Relaxed point defects in Ba2PrTaO6 (R-3)

Each is one defect in a periodic cell, named by the atoms that it adds and removes. Nearby atoms may have rearranged, and its site needn't be the most stable one. Unless it was free, the lattice is the bulk crystal's, which may come from another functional.

O in place of one Ba atom (Ba11O37Pr6Ta6, charge -2), loosely relaxed in r2SCAN:
60
Lattice="0 3.5397 9.8697 0 10.6191 0 -9.1964 5.3096 0" pbc="T T T"
Pr -3.027 5.35 0.026
Pr -0.021 10.605 0.199
O -4.769 4.228 1.093
O -1.966 9.708 1.14
O -8.01 9.836 1.084
Ba -9.049 12.351 1.145
Ba -6.133 7.054 1.191
Ba -3.079 12.478 1.227
O -3.309 7.209 1.331
O -9.171 7.352 1.285
O -7.523 14.694 1.262
O -4.795 9.364 1.443
O -1.596 4.276 1.512
O -5.936 12.388 1.527
Ta -9.157 8.921 2.502
Ta -3.189 8.909 2.473
Ta -6.042 14.151 2.478
O -1.569 7.696 3.168
O -3.474 10.705 3.304
O -5.937 5.291 3.374
O -7.505 8.294 3.403
O -9.048 10.647 3.503
O -4.457 13.595 3.609
Ba -3.058 5.303 3.741
Ba -6.148 10.664 3.727
O -7.224 13.303 3.815
O -1.178 2.889 3.865
O -4.244 8.01 3.898
O -1.552 8.946 3.993
Pr -6.234 7.02 4.878
Pr -2.885 12.282 4.877
Pr -9.155 12.57 4.919
O -1.787 6.206 6.079
O -4.86 11.532 6.116
Ba -5.992 14.09 6.139
Ba -3.196 8.793 6.244
O -4.623 5.871 6.307
Ba -9.19 8.928 6.271
O -6.034 8.943 6.302
O -7.706 11.24 6.288
O -7.95 17.008 6.302
O -2.941 14.202 6.365
O -1.638 11.087 6.468
O -8.827 14.218 6.569
Ta -3.019 5.298 7.394
Ta -6.144 10.627 7.373
Ta -9.16 15.949 7.428
O -3.129 7.013 8.408
O -6.244 12.326 8.418
O -1.437 4.723 8.477
O -4.589 10 8.456
O -0.235 12.344 8.542
Ba -6.119 7.152 8.624
Ba -3.027 12.373 8.637
O -7.572 15.545 8.638
O -7.398 9.722 8.666
Ba -9.166 12.368 8.679
O -4.221 15.027 8.722
O -1.122 9.683 8.798
Pr -6.11 14.183 9.864

O in place of one Ba atom (Ba11O37Pr6Ta6, charge -4), loosely relaxed in r2SCAN:
60
Lattice="0 3.5397 9.8697 0 10.6191 0 -9.1964 5.3096 0" pbc="T T T"
Pr -6.011 10.617 0.028
Pr -0.117 10.468 0.522
O -2.326 10.184 1.006
O -1.288 4.246 1.104
Ba -9.124 12.214 1.108
O -7.269 14.821 1.134
Ba -6.043 7.086 1.216
Ba -3.008 12.605 1.225
O -2.763 7.239 1.328
O -8.823 7.341 1.35
O -4.619 9.317 1.275
O -5.654 12.558 1.286
O -4.553 4.521 1.526
O -7.715 9.893 1.491
Ta -9.165 8.92 2.507
Ta -2.874 8.884 2.467
O -0.791 8.919 2.478
Ta -6.048 14.133 2.497
O -1.485 2.793 3.438
O -4.711 7.903 3.419
O -0.319 5.359 3.502
O -7.299 13.012 3.483
O -6.244 5.055 3.695
O -3.345 10.414 3.658
Ba -6.053 10.56 3.709
O -4.597 13.448 3.736
Ba -3.106 5.361 3.768
O -7.853 8.44 3.886
O -2.293 7.847 4.119
Pr -0.109 7.466 4.644
Pr -6.228 7.041 4.873
Pr -2.901 12.325 4.9
O -7.592 11.31 6.136
Ba -6.03 14.096 6.124
O -4.455 6.013 6.17
Ba -3.168 8.847 6.229
O -2.711 14.359 6.231
Ba -9.165 9.037 6.282
O -5.861 9.007 6.284
O -4.761 11.64 6.317
O -8.775 14.394 6.313
O -1.571 6.357 6.429
O -1.529 11.29 6.454
O -7.866 17.175 6.543
Ta -2.978 5.342 7.405
Ta -6.191 10.654 7.376
Ta -9.144 15.974 7.43
O -4.37 14.871 8.365
O -1.223 9.537 8.521
O -7.537 9.675 8.463
O -6.422 12.288 8.497
O -3.388 6.94 8.564
Ba -6.199 7.141 8.643
O -4.71 10.035 8.642
Ba -9.153 12.323 8.616
O -1.561 4.743 8.661
Ba -3.03 12.441 8.668
O -7.646 15.395 8.661
O -0.282 12.213 8.795
Pr -3.028 8.903 9.861

O in place of one Ba atom (Ba11O37Pr6Ta6, charge -3, atomic moments summing to 0.9 μB), loosely relaxed in r2SCAN:
60
Lattice="0 3.5397 9.8697 0 10.6191 0 -9.1964 5.3096 0" pbc="T T T"
Pr -6.043 10.625 0.031
Pr -0.067 10.583 0.338
O -2.343 10.138 0.994
O -7.273 14.927 1.144
O -1.319 4.293 1.159
Ba -6.068 7.087 1.239
Ba -9.158 12.282 1.166
O -5.688 12.617 1.222
Ba -3.042 12.628 1.247
O -2.774 7.283 1.274
O -8.821 7.406 1.261
O -4.669 9.374 1.378
O -7.756 9.968 1.498
O -4.552 4.529 1.564
O -0.955 9.253 2.261
Ta -9.159 8.922 2.503
Ta -2.99 8.868 2.485
Ta -6.073 14.148 2.486
O -1.47 2.749 3.422
O -7.42 13.03 3.383
O -4.593 7.825 3.458
O -0.285 5.282 3.602
O -3.361 10.363 3.73
Ba -6.07 10.582 3.699
O -4.664 13.34 3.712
O -6.204 5.01 3.762
Ba -3.069 5.361 3.763
O -7.8 8.376 3.812
O -2.07 7.844 3.986
Pr -0.004 7.309 4.838
Pr -6.219 7.032 4.889
Pr -2.9 12.317 4.889
O -7.577 11.287 6.127
Ba -5.982 14.116 6.142
O -4.431 6.032 6.191
Ba -3.138 8.801 6.152
O -2.727 14.363 6.208
Ba -9.158 8.976 6.254
O -5.842 9.016 6.26
O -1.498 11.302 6.435
O -4.748 11.65 6.364
O -8.737 14.361 6.376
O -1.58 6.366 6.461
O -7.828 17.137 6.553
Ta -2.989 5.325 7.421
Ta -6.167 10.637 7.389
Ta -9.137 15.962 7.445
O -7.554 9.648 8.438
O -4.371 14.838 8.365
O -1.264 9.556 8.505
O -6.431 12.256 8.533
O -1.551 4.713 8.648
O -3.376 6.891 8.621
Ba -3.034 12.377 8.625
Ba -6.176 7.136 8.658
O -4.741 10 8.664
Ba -9.157 12.366 8.659
O -7.691 15.405 8.736
O -0.28 12.225 8.773
Pr -3.037 8.897 9.857

O in place of one Pr atom (Ba12O37Pr5Ta6, charge +1), loosely relaxed in r2SCAN:
60
Lattice="0 3.5397 9.8697 0 10.6191 0 -9.1964 5.3096 0" pbc="T T T"
Pr -3.062 5.286 0.035
Pr -6.173 10.647 0.002
O -1.534 9.992 0.859
Ba -6.398 6.914 1.105
Ba -0.009 7.072 1.226
O -2.786 7.326 1.234
Ba -3 12.394 1.153
O -9.051 7.285 1.339
O -4.594 9.389 1.348
O -7.97 9.912 1.282
O -5.754 12.52 1.342
O -7.587 14.673 1.348
O -1.591 4.132 1.43
O -4.827 4.62 1.427
Ta -9.186 8.831 2.492
Ta -6.116 14.112 2.471
Ta -3.227 8.677 2.565
Ba -9.193 15.901 3.238
O -3.047 10.488 3.329
O -1.457 8.292 3.404
O -7.539 8.264 3.493
O -7.357 13.033 3.622
O -6.443 5.073 3.702
Ba -3.082 5.159 3.744
O -0.239 5.162 3.659
Ba -6.149 10.608 3.715
O -4.544 13.521 3.671
O -1.131 2.507 3.753
O -4.3 7.788 3.791
Pr -0.041 7.07 4.895
Pr -2.961 12.29 4.911
Pr -6.312 7.01 5.005
Ba -6.022 13.968 6.031
O -4.627 5.866 6.219
O -5.9 8.966 6.245
O -7.619 11.268 6.187
O -4.774 11.513 6.151
O -2.914 14.297 6.226
O -8.792 14.368 6.15
Ba -0.092 3.639 6.337
O -1.785 6.322 6.335
Ba -3.211 8.792 6.309
O -1.533 11.309 6.543
O -8.028 17.182 6.537
Ta -9.154 15.754 7.311
Ta -3.191 5.285 7.393
Ta -6.165 10.593 7.375
O -1.513 4.759 8.444
O -6.257 12.306 8.445
O -3.41 6.923 8.532
O -7.427 9.726 8.513
O -4.617 9.973 8.528
O -1.198 9.578 8.575
Ba -3.232 12.309 8.618
O -4.263 14.844 8.621
O -7.765 15.56 8.695
Ba -6.349 7.252 8.777
Ba -9.144 12.094 8.796
O -0.413 12.727 8.965
O -0.654 13.818 9.714

O in place of one Pr atom (Ba12O37Pr5Ta6, charge -1), loosely relaxed in r2SCAN:
60
Lattice="0 3.5397 9.8697 0 10.6191 0 -9.1964 5.3096 0" pbc="T T T"
Pr -6.122 10.655 0.068
O -8.018 14.434 1.041
Ba -2.813 12.342 1.073
O -5.052 4.619 1.164
Ba -6.275 7.045 1.158
Ba -0.184 6.896 1.283
O -2.982 7.209 1.332
O -8.959 7.311 1.31
O -7.975 9.904 1.292
O -2.059 9.877 1.328
O -1.567 4.196 1.358
O -5.651 12.568 1.358
O -4.812 9.367 1.519
Ta -0.003 3.518 2.506
Ta -3.171 8.826 2.502
Ta -5.983 14.123 2.504
Ba -0.093 10.517 3.076
O -6.582 5.213 3.368
O -7.449 13.176 3.415
O -1.303 2.43 3.522
O -1.558 8.183 3.533
O -7.661 8.322 3.615
O -0.27 5.18 3.655
O -4.58 13.761 3.69
Ba -2.989 5.404 3.791
O -4.353 7.76 3.776
O -3.314 10.394 3.764
Ba -6.121 10.565 3.785
Pr -6.247 7.024 4.94
Pr -9.179 12.424 4.932
Pr -2.956 12.38 5
Ba -3.135 8.841 6.127
O -4.928 11.751 6.059
O -8.895 14.533 6.061
O -4.689 5.847 6.238
O -1.849 6.439 6.204
O -5.881 9.055 6.193
O -2.794 14.398 6.18
O -7.665 11.313 6.295
Ba -6.052 14.114 6.279
Ba -9.17 8.956 6.585
O -1.515 11.472 6.597
O -7.946 17.231 6.577
Ta -3.069 5.341 7.391
Ta -6.041 10.667 7.388
Ta -9.135 15.862 7.383
O -4.4 10.142 8.355
O -1.588 4.78 8.497
O -3.391 6.98 8.489
O -6.219 12.346 8.495
O -7.604 15.334 8.503
Ba -6.138 7.11 8.65
O -1.165 9.553 8.571
O -7.239 9.779 8.566
O -4.321 14.91 8.556
Ba -9.084 12.118 8.82
Ba -2.954 12.53 8.794
O -0.297 12.145 9.038
O -8.581 18.453 9.604
Pr -3.082 8.854 9.839

O in place of one Pr atom (Ba12O37Pr5Ta6, charge -3), loosely relaxed in r2SCAN:
60
Lattice="0 3.5397 9.8697 0 10.6191 0 -9.1964 5.3096 0" pbc="T T T"
Pr -6.096 10.692 0.023
Ba -2.892 12.378 1.141
O -1.506 4.144 1.287
O -4.894 4.612 1.304
Ba -6.161 7.038 1.3
O -2.89 7.194 1.338
Ba -0.073 7.054 1.369
O -8.833 7.327 1.4
O -1.982 9.908 1.353
O -7.919 9.979 1.381
O -5.655 12.513 1.434
O -7.672 14.51 1.434
O -4.738 9.373 1.465
Ta -3.113 8.838 2.484
Ta -9.174 8.871 2.51
Ta -6.095 14.132 2.503
Ba -0.028 10.575 3.165
O -6.48 5.215 3.548
O -1.496 8.202 3.513
O -1.272 2.494 3.575
O -0.339 5.216 3.631
O -4.361 7.808 3.743
O -7.674 8.386 3.724
O -3.295 10.415 3.727
Ba -6.065 10.59 3.749
O -7.274 13.012 3.703
O -4.54 13.734 3.726
Ba -3.096 5.375 3.757
Pr -6.224 7.04 5.043
Pr -9.186 12.395 4.998
Pr -3.007 12.423 4.973
O -8.852 14.55 5.837
O -4.956 11.68 6.027
O -4.649 5.714 6.092
Ba -3.139 8.889 6.139
O -1.918 6.44 6.164
Ba -6.092 14.097 6.165
Ba -0.023 3.664 6.297
O -5.921 9.034 6.317
O -7.72 11.269 6.436
O -2.742 14.326 6.355
O -1.585 11.295 6.488
O -7.996 17.157 6.518
Ta -9.195 15.742 7.284
Ta -3.135 5.426 7.423
Ta -5.999 10.686 7.457
O -3.687 7.087 8.344
O -1.184 9.235 8.336
O -4.298 10.233 8.347
O -7.641 15.115 8.373
O -6.142 12.392 8.47
O -1.658 5.094 8.6
O -0.224 13.204 8.622
O -4.288 14.943 8.617
O -7.097 9.851 8.784
Ba -2.789 12.632 8.756
Ba -6.693 7.278 8.862
O -0.209 11.761 8.925
Ba -8.972 12.112 8.873
Pr -3.075 8.822 9.787

O in place of one Pr atom (Ba12O37Pr5Ta6, charge -2, atomic moments summing to 0.9 μB), loosely relaxed in r2SCAN:
60
Lattice="0 3.5397 9.8697 0 10.6191 0 -9.1964 5.3096 0" pbc="T T T"
Pr -6.137 10.679 0.037
Ba -2.893 12.346 1.125
Ba -6.171 6.994 1.188
O -1.499 4.113 1.294
O -4.838 4.586 1.328
Ba -0.044 7.057 1.336
O -2.011 9.868 1.307
O -7.575 14.499 1.32
O -2.865 7.176 1.364
O -8.806 7.351 1.379
O -4.735 9.331 1.401
O -7.929 10 1.401
O -5.613 12.477 1.447
Ta -3.127 8.829 2.471
Ta -9.173 8.874 2.515
Ta -6.081 14.116 2.474
Ba -0.008 10.552 3.022
O -6.497 5.179 3.547
O -1.512 8.257 3.548
O -1.24 2.437 3.56
O -7.32 13.033 3.645
O -0.371 5.201 3.664
Ba -3.11 5.36 3.742
O -4.374 7.799 3.736
O -7.687 8.41 3.743
O -3.321 10.417 3.701
Ba -6.072 10.604 3.743
O -4.558 13.704 3.76
Pr -2.987 12.407 4.943
Pr -6.238 7.04 4.985
Pr -0.004 7.104 4.952
O -8.793 14.514 5.988
O -4.673 5.785 6.147
Ba -3.149 8.878 6.14
O -4.865 11.673 6.133
Ba -6.042 14.086 6.132
O -1.883 6.458 6.221
Ba -0.018 3.663 6.29
O -5.849 9.022 6.291
O -7.676 11.251 6.318
O -2.767 14.349 6.282
O -1.563 11.334 6.522
O -7.995 17.226 6.552
Ta -9.159 15.811 7.301
Ta -3.12 5.384 7.401
Ta -6.066 10.656 7.423
O -3.584 7.024 8.436
O -1.147 9.418 8.469
O -4.445 10.17 8.482
O -6.254 12.357 8.489
O -1.657 4.944 8.558
O -7.229 9.762 8.648
O -4.345 14.909 8.554
O -7.67 15.401 8.56
Ba -3.032 12.54 8.739
Ba -6.363 7.235 8.765
Ba -9.053 12.062 8.847
O -0.164 13.328 8.838
O -0.328 11.991 8.964
Pr -3.026 8.833 9.825

O in place of one Pr atom (Ba12O37Pr5Ta6, charge +2, atomic moments summing to 2.6 μB), loosely relaxed in r2SCAN:
60
Lattice="0 3.5397 9.8697 0 10.6191 0 -9.1964 5.3096 0" pbc="T T T"
Pr -6.125 10.608 0.025
O -8.979 15.258 0.011
O -8.1 14.741 0.925
Ba -6.26 7.002 1.111
Ba -2.935 12.402 1.095
O -5.008 4.559 1.206
Ba -0.049 6.893 1.221
O -2.753 7.344 1.205
O -8.885 7.381 1.199
O -7.964 9.585 1.194
O -5.9 12.59 1.329
O -1.58 4.211 1.411
O -4.698 9.358 1.396
O -1.931 10.045 1.547
Ta -3.173 8.723 2.509
Ta -0.059 3.557 2.588
Ta -5.947 14.112 2.567
O -1.278 2.322 3.429
O -6.525 5.21 3.375
Ba -0.049 10.474 3.388
O -7.51 13.254 3.405
O -3.179 10.493 3.51
O -0.231 5.216 3.568
O -1.605 8.147 3.602
O -4.385 7.825 3.714
O -7.732 8.317 3.686
O -4.555 13.659 3.707
Ba -6.093 10.529 3.814
Ba -3.015 5.386 3.858
Pr -9.159 12.397 4.942
Pr -6.268 7.014 4.97
Pr -2.918 12.367 5.015
O -4.811 11.615 6.059
O -8.839 14.471 6.066
O -4.63 5.881 6.18
O -1.78 6.376 6.249
Ba -3.148 8.78 6.211
O -5.837 9.008 6.187
O -7.604 11.253 6.22
O -2.819 14.375 6.174
Ba -5.973 14.063 6.258
Ba -9.172 8.929 6.594
O -1.454 11.476 6.598
O -7.923 17.165 6.591
Ta -9.12 15.788 7.344
Ta -3.072 5.33 7.403
Ta -6.061 10.61 7.38
O -4.467 10.109 8.441
O -6.236 12.332 8.413
O -1.661 4.728 8.547
O -3.364 6.999 8.47
O -7.271 9.677 8.518
O -4.407 14.932 8.512
Ba -6.133 7.089 8.647
O -1.19 9.584 8.561
Ba -9.151 12.108 8.707
Ba -3.066 12.488 8.725
O -7.715 15.408 8.651
O -0.278 12.531 9.038
Pr -3.074 8.859 9.86

O in place of one Ta atom (Ba12O37Pr6Ta5, charge +1, atomic moments summing to 1.7 μB), loosely relaxed in r2SCAN:
60
Lattice="0 3.5397 9.8697 0 10.6191 0 -9.1964 5.3096 0" pbc="T T T"
Pr -3.146 5.281 0.003
Pr -9.189 5.373 0.027
Pr -6.087 10.613 0.042
Ba -9.168 12.414 1.024
Ba -6.111 7.088 1.198
O -2.74 7.313 1.179
Ba -3.076 12.442 1.206
O -1.49 4.147 1.256
O -8.834 7.282 1.292
O -1.846 9.999 1.331
O -4.837 4.598 1.35
O -4.644 9.409 1.395
O -7.947 9.977 1.368
O -5.858 12.547 1.392
O -7.68 14.708 1.365
Ta -3.023 8.853 2.449
Ta -9.182 8.868 2.464
Ta -6.157 14.162 2.496
O -1.458 8.29 3.522
O -1.265 2.447 3.556
O -6.414 5.18 3.599
O -4.233 7.714 3.607
O -7.658 8.303 3.609
O -4.548 13.603 3.634
O -0.312 5.121 3.671
Ba -3.068 5.268 3.738
O -3.345 10.401 3.692
Ba -6.123 10.649 3.725
O -7.346 13.188 3.749
Ba -9.181 15.94 3.7
Pr -0.038 7.01 4.882
Pr -6.107 7.094 4.89
Pr -3.11 12.411 4.914
Ba -3.204 8.698 6.093
O -4.556 5.829 6.212
O -1.823 6.347 6.221
Ba -9.111 8.802 6.23
O -5.901 9.104 6.166
Ba -6.236 14.277 6.23
O -0.159 9.063 6.295
O -1.574 10.955 6.293
O -7.711 11.306 6.338
O -4.896 11.776 6.296
O -2.676 14.249 6.319
O -7.719 17.001 6.324
O -0.636 10.171 7.124
Ta -3.044 5.286 7.404
Ta -6.128 10.662 7.403
O -1.416 9.577 8.228
O -3.377 6.921 8.528
O -7.379 9.579 8.54
O -4.585 10.049 8.505
O -1.487 4.832 8.576
Ba -6.24 7.055 8.595
O -6.405 12.207 8.645
Ba -3.047 12.386 8.635
O -0.17 12.367 8.587
O -4.272 14.845 8.566
O -7.548 15.297 8.582
Ba -9.141 12.378 8.655

O in place of one Ta atom (Ba12O37Pr6Ta5, charge +3, atomic moments summing to 1.7 μB), loosely relaxed in r2SCAN:
60
Lattice="0 3.5397 9.8697 0 10.6191 0 -9.1964 5.3096 0" pbc="T T T"
Pr -0.024 0.061 0.034
Pr -3.079 5.331 0.026
O -1.459 4.161 1.232
Ba -6.113 7.136 1.218
O -2.758 7.336 1.202
O -4.579 9.527 1.249
Ba -3.101 12.443 1.206
O -5.905 12.642 1.233
Ba -0.005 7.167 1.286
O -8.856 7.279 1.283
O -7.609 14.851 1.339
O -4.764 4.623 1.436
O -7.916 9.954 1.385
O -1.775 9.976 1.465
Ta -3.089 8.872 2.449
Ta -0.016 3.565 2.477
Ta -6.147 14.168 2.489
O -1.339 2.459 3.492
O -4.45 7.772 3.513
O -7.463 13.117 3.54
O -1.61 8.193 3.597
Ba -0.034 10.612 3.583
O -6.457 5.082 3.726
O -0.323 5.144 3.658
Ba -3.082 5.28 3.726
O -7.789 8.211 3.722
O -3.397 10.371 3.714
Ba -6.162 10.6 3.729
O -4.638 13.476 3.665
Pr -0.035 7.048 4.908
Pr -6.12 7.061 4.926
Pr -3.051 12.373 4.908
O -4.432 5.946 6.105
Ba -3.213 8.724 6.083
Ba -6.004 14.045 6.094
Ba -0.015 3.682 6.2
O -7.562 11.32 6.157
O -1.655 6.238 6.344
O -5.954 8.984 6.287
O -0.119 9.09 6.299
O -1.429 11.023 6.257
O -2.776 14.26 6.288
O -4.733 11.583 6.354
O -7.261 16.402 6.897
O -0.58 10.182 7.111
Ta -3.08 5.306 7.41
Ta -6.143 10.653 7.407
O -7.282 15.63 8.007
O -1.395 9.622 8.182
O -3.346 6.959 8.516
O -7.56 9.711 8.46
O -6.436 12.294 8.52
O -4.409 14.899 8.454
O -0.24 12.323 8.642
Ba -3.098 12.42 8.641
O -1.631 4.731 8.659
Ba -0.029 6.965 8.665
O -4.747 9.986 8.667
Ba -6.079 7.331 8.794
Pr -6.127 14.191 9.867

O in place of one Ta atom (Ba12O37Pr6Ta5, charge -1, atomic moments summing to 1.8 μB), loosely relaxed in r2SCAN:
60
Lattice="0 3.5397 9.8697 0 10.6191 0 -9.1964 5.3096 0" pbc="T T T"
Pr -0.004 0.119 0.069
Pr -6.1 10.582 0.054
Ba -9.173 12.443 1.006
O -1.439 4.144 1.186
Ba -6.085 7.061 1.191
O -2.693 7.295 1.223
Ba -3.054 12.46 1.187
O -8.742 7.356 1.25
O -1.88 10.036 1.308
O -5.752 12.594 1.254
O -7.604 14.718 1.255
O -4.78 4.647 1.427
O -4.623 9.363 1.387
O -7.905 10.07 1.5
Ta -6.151 14.14 2.442
Ta -9.168 8.872 2.461
Ta -2.983 8.855 2.454
O -1.261 2.387 3.513
O -1.417 8.317 3.535
O -7.356 13.027 3.531
O -6.445 5.108 3.611
O -4.165 7.723 3.578
O -7.642 8.347 3.614
O -4.579 13.565 3.618
O -0.464 5.03 3.698
Ba -3.104 5.266 3.736
O -3.332 10.4 3.715
Ba -6.081 10.604 3.737
Ba -9.142 15.914 4.053
Pr -6.096 7.088 4.878
Pr -9.186 12.273 4.85
Pr -3.12 12.427 4.923
Ba -3.088 8.723 6.088
O -7.791 17.118 6.131
O -4.571 5.804 6.195
O -1.83 6.357 6.227
Ba -9.141 8.735 6.244
O -5.74 9.039 6.22
O -7.655 11.104 6.213
O -8.908 14.047 6.2
O -4.898 11.744 6.291
Ba -6.268 14.227 6.253
O -2.696 14.272 6.315
O -1.711 11.122 6.423
Ta -3.055 5.305 7.403
Ta -6.127 10.61 7.398
O -0.81 10.622 7.42
O -1.546 9.77 8.298
Ba -6.427 6.924 8.483
O -3.432 6.961 8.483
O -7.391 9.508 8.487
Ba -9.149 12.536 8.527
O -1.525 4.896 8.613
O -4.627 10.114 8.614
O -6.468 12.186 8.596
O -4.303 14.861 8.556
O -7.653 15.079 8.624
Ba -3.05 12.415 8.676
O -0.328 12.426 8.7
Pr -3.147 8.824 9.859

O in place of one Ta atom (Ba12O37Pr6Ta5, charge -3), loosely relaxed in r2SCAN:
60
Lattice="0 3.5397 9.8697 0 10.6191 0 -9.1964 5.3096 0" pbc="T T T"
Pr -6.094 10.549 0.006
Pr -3.182 5.309 0.109
Pr -0.007 10.669 0.149
Ba -0.044 7.071 0.768
O -5.242 4.672 1.185
Ba -6.155 7.159 1.175
O -2.639 7.378 1.18
O -8.87 7.462 1.158
Ba -3.193 12.392 1.19
O -6.089 12.608 1.205
O -8.053 10.053 1.292
O -1.952 10.055 1.3
O -4.693 9.444 1.384
O -1.714 4.074 1.519
O -7.962 14.746 1.698
Ta -0.008 3.561 2.466
Ta -3.006 8.876 2.482
Ta -6.248 14.198 2.464
O -4.216 7.586 3.345
O -4.522 13.606 3.341
O -7.545 8.349 3.44
O -1.13 2.389 3.629
O -3.503 10.417 3.631
O -0.32 5.127 3.685
O -1.525 8.4 3.7
Ba -6.152 10.664 3.718
O -6.313 5.105 3.751
Ba -3.056 5.252 3.787
O -7.25 13.061 3.814
Ba -9.079 16.023 4.232
Pr -5.978 7.223 4.871
Pr -9.187 12.304 4.895
Pr -3.098 12.391 4.872
O -7.711 6.783 6.107
O -1.724 11.272 6.15
Ba -6.026 14.228 6.113
O -5.622 9.116 6.215
O -7.707 11.055 6.247
O -4.972 11.819 6.237
O -2.877 14.392 6.157
O -4.596 5.937 6.287
O -1.811 6.408 6.326
Ba -0.069 3.374 6.357
Ba -2.844 8.981 6.385
O -8.778 14.042 6.424
O -8.505 15.277 7.172
Ta -3.086 5.334 7.443
Ta -6.122 10.636 7.397
O -7.615 14.994 8.292
Ba -6.369 7.032 8.448
O -1.555 4.723 8.549
O -4.553 10.159 8.54
Ba -2.768 12.274 8.53
O -4.321 14.777 8.513
O -7.323 9.518 8.556
O -6.489 12.179 8.612
O -3.484 6.817 8.684
Ba -0.068 7.1 8.659
O -1.483 9.233 8.68
O -0.125 12.416 8.757

O in place of one Ta atom (Ba12O37Pr6Ta5, charge -5), loosely relaxed in r2SCAN:
60
Lattice="0 3.5397 9.8697 0 10.6191 0 -9.1964 5.3096 0" pbc="T T T"
Ba -0.101 7.015 0.045
Pr -6.132 10.627 0.093
Pr -3.203 5.276 0.184
Pr -9.117 15.974 0.274
O -8.874 7.569 1.037
O -5.322 4.686 1.09
O -2.632 7.398 1.124
Ba -6.141 7.193 1.161
Ba -3.022 12.415 1.2
O -4.6 9.388 1.386
O -1.858 10.069 1.42
O -7.87 14.36 1.437
O -8.077 10.186 1.451
O -5.666 12.484 1.451
O -1.723 4.203 1.678
Ta -6.198 14.145 2.442
Ta -0.022 3.554 2.489
Ta -2.997 8.856 2.464
O -4.265 7.587 3.343
O -7.504 8.249 3.364
O -4.377 13.915 3.355
O -1.179 2.21 3.466
O -6.529 5.102 3.628
O -1.613 8.262 3.742
O -3.451 10.41 3.686
Ba -6.117 10.531 3.72
O -7.052 12.976 3.803
Ba -2.92 5.396 3.912
O -0.292 4.797 3.983
Ba -0.003 10.609 4.5
Pr -9.076 12.301 4.723
Pr -3.219 12.524 4.774
Pr -6.037 7.113 4.853
O -7.738 6.683 6.133
O -5.636 9.063 6.191
O -7.645 10.99 6.229
O -4.971 11.811 6.184
O -8.712 13.812 6.2
O -2.855 14.374 6.213
O -4.566 5.937 6.274
O -1.78 6.33 6.318
O -1.826 11.633 6.251
Ba -6.239 14.284 6.303
Ba -0.061 3.404 6.395
Ba -2.833 8.85 6.403
O -1.024 10.572 6.857
Ta -6.078 10.618 7.358
Ta -3.06 5.325 7.489
Ba -9.095 12.311 8.385
Ba -6.246 7.073 8.459
O -4.496 10.102 8.491
O -7.244 15.362 8.509
O -1.546 4.826 8.648
O -7.305 9.586 8.587
O -6.336 12.21 8.58
Ba -3.016 12.434 8.573
O -0.433 12.726 8.65
O -4.246 14.757 8.581
O -3.568 6.812 8.682
O -1.529 8.828 8.689

O in place of one Ta atom (Ba12O37Pr6Ta5, charge -7), loosely relaxed in r2SCAN:
60
Lattice="0 3.5397 9.8697 0 10.6191 0 -9.1964 5.3096 0" pbc="T T T"
Pr -3.126 5.352 0.205
Pr -6.056 10.589 0.222
Pr -9.153 15.954 0.284
Ba -6.221 7.067 1.058
O -8.976 7.519 1.053
O -7.579 14.454 1.094
O -4.555 9.061 1.218
Ba -2.98 12.427 1.155
O -2.437 7.304 1.324
O -8.129 10.114 1.306
O -5.035 4.693 1.371
O -1.894 10.069 1.368
O -5.56 12.453 1.573
O -1.768 4.112 1.697
Ta -0.002 3.536 2.468
Ta -2.989 8.872 2.451
Ta -6.207 14.134 2.481
O -7.427 8.28 3.23
O -3.656 10.539 3.376
O -4.16 7.66 3.525
O -1.083 2.277 3.628
O -7.317 12.957 3.566
O -6.715 15.717 3.606
O -4.625 13.922 3.695
O -1.628 8.567 3.849
Ba -6.234 10.594 3.79
O -0.219 4.866 3.883
Ba -2.985 5.3 3.886
Pr -0.064 7.053 4.636
Pr -6.063 7.058 4.738
Pr -3.14 12.395 4.739
Ba -0.012 10.633 5.154
O -5.584 9.121 6.141
O -5.105 11.842 6.123
O -1.799 6.266 6.238
O -7.588 7.15 6.217
O -7.699 10.938 6.18
O -8.551 13.586 6.199
O -4.575 5.924 6.261
O -2.351 11.175 6.287
Ba -6.153 14.249 6.326
O -2.895 14.311 6.263
Ba -0.148 3.561 6.402
Ba -2.968 8.759 6.391
Ta -6.126 10.629 7.297
O -9.124 15.889 7.396
Ta -3.075 5.301 7.514
Ba -6.223 7.181 8.418
Ba -9.069 12.379 8.392
O -6.321 12.239 8.539
Ba -3.067 12.301 8.492
O -6.783 15.381 8.546
O -1.488 4.978 8.612
O -1.619 8.811 8.58
O -7.405 9.661 8.561
O -4.628 10.01 8.553
O -0.65 12.922 8.589
O -3.596 6.814 8.665
O -4.08 14.709 8.694
Ba -9.158 15.907 9.641
